Relaxed structures from a DFT study of these cases:
- interstitial H in MoC (P-6m2)
- a neutral C vacancy in MoC (P-6m2)
- H trapped at a vacancy of C in MoC (P-6m2)
- a neutral Mo vacancy in MoC (P-6m2)
- H trapped at a vacancy of Mo in MoC (P-6m2)
- H migration by the interstitial mechanism in MoC (P-6m2)

They can include metastable forms, forms that only their symmetry keeps from distorting, and reference structures, such as a clean host or a free molecule. Many lattices were held, and may come from another functional. Learned potentials proposed many of the starting structures, and made any amorphous part.

A supercell (64 C, 1 H and 63 Mo atoms), relaxed in r2SCAN:
128
Lattice="0 0 -11.2737 5.8265 -10.0918 0 -5.8265 -10.0918 0" pbc="T T T"
Mo 1.449 -12.62 -11.271
Mo 1.453 -7.567 -11.273
Mo 0.001 -5.053 -11.272
Mo 4.353 -12.622 -11.249
Mo 2.9 -10.104 -11.249
C -1.465 -15.982 -9.872
C 1.461 -15.984 -9.873
C -2.92 -13.461 -9.872
C -0.004 -13.459 -9.865
C 2.909 -13.47 -9.864
C -1.458 -10.928 -9.873
C 1.442 -10.931 -9.864
C -2.91 -8.408 -9.876
C -0.001 -8.409 -9.861
C 2.902 -8.407 -9.868
C -1.458 -5.887 -9.861
C 1.459 -5.885 -9.861
C -0.004 -3.373 -9.868
C -0.001 -18.389 -9.819
C -4.269 -10.992 -9.817
C 4.254 -11.001 -9.814
Mo 5.822 -10.096 -8.575
Mo -1.457 -17.654 -8.46
Mo 1.455 -17.655 -8.463
Mo -0.001 -15.136 -8.457
Mo -4.362 -12.621 -8.459
Mo -1.454 -12.618 -8.457
Mo 1.447 -12.621 -8.453
Mo 4.356 -12.623 -8.452
Mo -2.908 -10.099 -8.462
Mo -0.004 -10.092 -8.456
Mo 2.9 -10.102 -8.452
Mo -1.452 -7.568 -8.456
Mo 1.451 -7.567 -8.453
Mo -2.914 -5.051 -8.455
Mo 0 -5.054 -8.454
Mo 2.911 -5.048 -8.457
C -0.002 -18.517 -7.073
C -4.383 -10.928 -7.073
C 4.38 -10.928 -7.065
C -1.456 -15.979 -7.046
C 1.455 -15.979 -7.047
C -2.913 -13.455 -7.045
C -0.002 -13.456 -7.047
C 2.91 -13.456 -7.042
C -1.458 -10.934 -7.046
C 1.455 -10.935 -7.042
C -2.913 -8.409 -7.036
C 0 -8.409 -7.046
C 2.915 -8.41 -7.032
C -1.456 -5.888 -7.045
C 1.457 -5.888 -7.045
C 0.001 -3.365 -7.032
Mo -5.823 -10.091 -5.654
Mo 0 -15.138 -5.638
Mo -1.457 -12.615 -5.638
Mo 1.456 -12.616 -5.635
Mo -2.917 -10.089 -5.644
Mo 0.001 -10.093 -5.636
Mo 2.921 -10.092 -5.636
Mo -4.369 -7.575 -5.644
Mo -1.456 -7.569 -5.638
Mo 1.459 -7.57 -5.636
Mo 4.371 -7.577 -5.641
Mo -2.914 -5.046 -5.636
Mo 0 -5.046 -5.636
Mo 2.914 -5.047 -5.638
Mo -1.452 -2.519 -5.636
Mo 1.451 -2.52 -5.641
C 0.008 -18.512 -4.221
C -1.454 -15.979 -4.231
C 1.457 -15.976 -4.231
C -2.912 -13.454 -4.232
C 0.002 -13.454 -4.225
C 2.915 -13.454 -4.225
C -4.374 -10.922 -4.221
C -1.455 -10.933 -4.232
C 1.459 -10.933 -4.226
C 4.385 -10.925 -4.22
C -2.911 -8.408 -4.247
C 0.002 -8.409 -4.226
C 2.914 -8.412 -4.234
C -1.455 -5.886 -4.227
C 1.457 -5.888 -4.225
C -0.002 -3.364 -4.234
Mo -1.451 -17.652 -2.818
Mo 0.001 -15.134 -2.818
Mo -4.358 -12.616 -2.818
Mo -1.451 -12.617 -2.818
Mo 1.457 -12.615 -2.815
Mo -5.799 -10.077 -2.773
Mo -2.9 -10.094 -2.822
Mo 0.004 -10.091 -2.817
Mo 2.914 -10.09 -2.816
Mo -4.364 -7.558 -2.821
Mo -1.448 -7.565 -2.818
Mo 1.456 -7.568 -2.818
Mo -2.909 -5.045 -2.817
Mo 0.002 -5.048 -2.817
Mo 2.913 -5.047 -2.818
Mo -1.455 -2.525 -2.816
C 0.009 -18.388 -1.481
C -4.266 -10.983 -1.481
C -1.461 -15.983 -1.402
C 1.464 -15.981 -1.404
C -2.92 -13.457 -1.402
C 0.001 -13.455 -1.409
C 2.919 -13.459 -1.4
C 4.286 -10.981 -1.424
C -1.454 -10.927 -1.404
C 1.457 -10.928 -1.399
C -2.907 -8.406 -1.403
C 0.003 -8.409 -1.412
C 2.917 -8.413 -1.395
C -1.455 -5.884 -1.411
C 1.461 -5.885 -1.411
C -0.002 -3.358 -1.396
H 5.201 -10.454 -0.96
Mo -1.431 -17.673 0.001
Mo 1.431 -17.674 -0.004
Mo -0.001 -15.137 -0.001
Mo -4.366 -12.587 0
Mo -1.456 -12.616 -0.001
Mo -2.936 -10.109 -0.003
Mo -0.003 -10.096 0.001
Mo -1.454 -7.569 -0.001
Mo -2.915 -5.049 0.001
Mo 2.912 -5.047 0
